Relaxed crystal structures

BaNi2F6 (P-31m), relaxed in r2SCAN+U:
{"group": "P-31m", "cell": {"a": 5.306, "c": 5.609}, "sites": [["Ba", "1a", 0, 0, 0], ["Ni", "2d", "1/3", "2/3", 0.5], ["F", "6k", 0.3744, 0, 0.2998]]}

K2MgNiF6 (P4/mmm), relaxed in r2SCAN+U:
{"group": "P4/mmm", "cell": {"a": 4.001, "c": 7.988}, "sites": [["K", "2g", 0, 0, 0.2521], ["Mg", "1c", 0.5, 0.5, 0], ["Ni", "1d", 0.5, 0.5, 0.5], ["F", "2e", 0, 0.5, 0.5], ["F", "2f", 0, 0.5, 0], ["F", "2h", 0.5, 0.5, 0.2485]]}

NiHfF6 (Fm-3m), relaxed in HSE06:
{"group": "Fm-3m", "cell": {"a": 8.009}, "sites": [["Ni", "4a", 0, 0, 0], ["Hf", "4b", 0.5, 0.5, 0.5], ["F", "24e", 0.2503, 0, 0]]}

NiSnF4 (P-1), relaxed in r2SCAN+U:
{"group": "P-1", "cell": {"a": 4.989, "b": 5.419, "c": 6.609, "alpha": 73.2, "beta": 70.74, "gamma": 89.8}, "sites": [["Ni", "1a", 0, 0, 0], ["Ni", "1e", 0.5, 0.5, 0], ["Sn", "2i", 0.2326, 0.7323, 0.57], ["F", "2i", 0.0181, 0.9698, 0.3072], ["F", "2i", 0.1855, 0.4514, 0.3014], ["F", "2i", 0.2354, 0.3476, 0.8818], ["F", "2i", 0.3484, 0.8292, 0.8785]]}

Tl2Ni3F8 (C2/m), relaxed in r2SCAN+U:
{"group": "C2/m", "cell": {"a": 13.456, "b": 6.144, "c": 5.298, "beta": 108.39}, "sites": [["Tl", "4i", 0.2879, 0, 0.83], ["Ni", "2a", 0, 0, 0], ["Ni", "4h", 0, 0.2541, 0.5], ["F", "4i", 0.0815, 0, 0.3988], ["F", "4i", 0.4102, 0, 0.548], ["F", "8j", 0.0823, 0.2269, 0.8843]]}

Tl2Ni3F8 (R-3m), relaxed in r2SCAN+U:
{"group": "R-3m", "cell": {"a": 6.137, "c": 19.369}, "sites": [["Tl", "6c", 0, 0, 0.1384], ["Ni", "9e", 0.5, 0, 0], ["F", "6c", 0, 0, 0.3881], ["F", "18h", 0.8187, 0.1813, 0.0543]]}

K2MgNiF6 (Fm-3m), relaxed in r2SCAN+U:
{"group": "Fm-3m", "cell": {"a": 7.991}, "sites": [["Ni", "4a", 0, 0, 0], ["Mg", "4b", 0.5, 0.5, 0.5], ["K", "8c", 0.25, 0.25, 0.25], ["F", "24e", 0.2517, 0, 0]]}
